Relaxed crystal structures

Er2CBi (P63/mmc), relaxed in r2SCAN:
{"group": "P6_3/mmc", "cell": {"a": 3.642, "c": 15.218}, "sites": [["Er", "4f", "1/3", "2/3", 0.5846], ["C", "2a", 0, 0, 0], ["Bi", "2c", "1/3", "2/3", 0.25]]}

Ti2PbC (P63/mmc), relaxed in r2SCAN:
{"group": "P6_3/mmc", "cell": {"a": 3.216, "c": 13.912}, "sites": [["Ti", "4f", "1/3", "2/3", 0.5775], ["C", "2a", 0, 0, 0], ["Pb", "2c", "1/3", "2/3", 0.25]]}

Lu2SnC (P63/mmc), relaxed in r2SCAN:
{"group": "P6_3/mmc", "cell": {"a": 3.536, "c": 15.27}, "sites": [["Lu", "4f", "1/3", "2/3", 0.5846], ["C", "2a", 0, 0, 0], ["Sn", "2c", "1/3", "2/3", 0.25]]}

Y2CBi (P63/mmc), relaxed in r2SCAN:
{"group": "P6_3/mmc", "cell": {"a": 3.701, "c": 15.372}, "sites": [["Y", "4f", "1/3", "2/3", 0.5857], ["C", "2a", 0, 0, 0], ["Bi", "2c", "1/3", "2/3", 0.25]]}

Ho2CBi (P63/mmc), relaxed in r2SCAN:
{"group": "P6_3/mmc", "cell": {"a": 3.659, "c": 15.33}, "sites": [["Ho", "4f", "1/3", "2/3", 0.5848], ["C", "2a", 0, 0, 0], ["Bi", "2c", "1/3", "2/3", 0.25]]}

Lu2CSb (P63/mmc), relaxed in r2SCAN:
{"group": "P6_3/mmc", "cell": {"a": 3.596, "c": 14.545}, "sites": [["Lu", "4f", "1/3", "2/3", 0.5877], ["C", "2a", 0, 0, 0], ["Sb", "2c", "1/3", "2/3", 0.25]]}

Sc2CSb (P63/mmc), relaxed in r2SCAN:
{"group": "P6_3/mmc", "cell": {"a": 3.421, "c": 14.201}, "sites": [["Sc", "4f", "1/3", "2/3", 0.5841], ["C", "2a", 0, 0, 0], ["Sb", "2c", "1/3", "2/3", 0.25]]}

Nb2CuC (P63/mmc), relaxed in r2SCAN:
{"group": "P6_3/mmc", "cell": {"a": 3.131, "c": 13.164}, "sites": [["Nb", "4f", "1/3", "2/3", 0.5923], ["C", "2a", 0, 0, 0], ["Cu", "2c", "1/3", "2/3", 0.25]]}

Nd2PbC (P63/mmc), relaxed in r2SCAN:
{"group": "P6_3/mmc", "cell": {"a": 3.777, "c": 16.804}, "sites": [["Nd", "4f", "1/3", "2/3", 0.5846], ["C", "2a", 0, 0, 0], ["Pb", "2c", "1/3", "2/3", 0.25]]}

Tb2PbC (P63/mmc), relaxed in PBEsol:
{"group": "P6_3/mmc", "cell": {"a": 3.605, "c": 16.057}, "sites": [["Tb", "4f", "1/3", "2/3", 0.5832], ["C", "2a", 0, 0, 0], ["Pb", "2c", "1/3", "2/3", 0.25]]}

Re3C (P63/mmc), relaxed in r2SCAN:
{"group": "P6_3/mmc", "cell": {"a": 2.815, "c": 14.464}, "sites": [["Re", "4f", "1/3", "2/3", 0.6536], ["Re", "2a", 0, 0, 0], ["C", "2c", "1/3", "2/3", 0.25]]}

Re2C (P63/mmc), relaxed in r2SCAN:
{"group": "P6_3/mmc", "cell": {"a": 2.835, "c": 10.014}, "sites": [["Re", "4f", "1/3", "2/3", 0.6109], ["C", "2b", 0, 0, 0.25]]}

Tc3C (P63/mmc), relaxed in r2SCAN:
{"group": "P6_3/mmc", "cell": {"a": 2.834, "c": 14.001}, "sites": [["Tc", "4f", "1/3", "2/3", 0.594], ["C", "2a", 0, 0, 0], ["Tc", "2c", "1/3", "2/3", 0.25]]}

Mo2GaC (P63/mmc), relaxed in r2SCAN:
{"group": "P6_3/mmc", "cell": {"a": 3.05, "c": 13.137}, "sites": [["Mo", "4f", "1/3", "2/3", 0.5891], ["C", "2a", 0, 0, 0], ["Ga", "2c", "1/3", "2/3", 0.25]]}
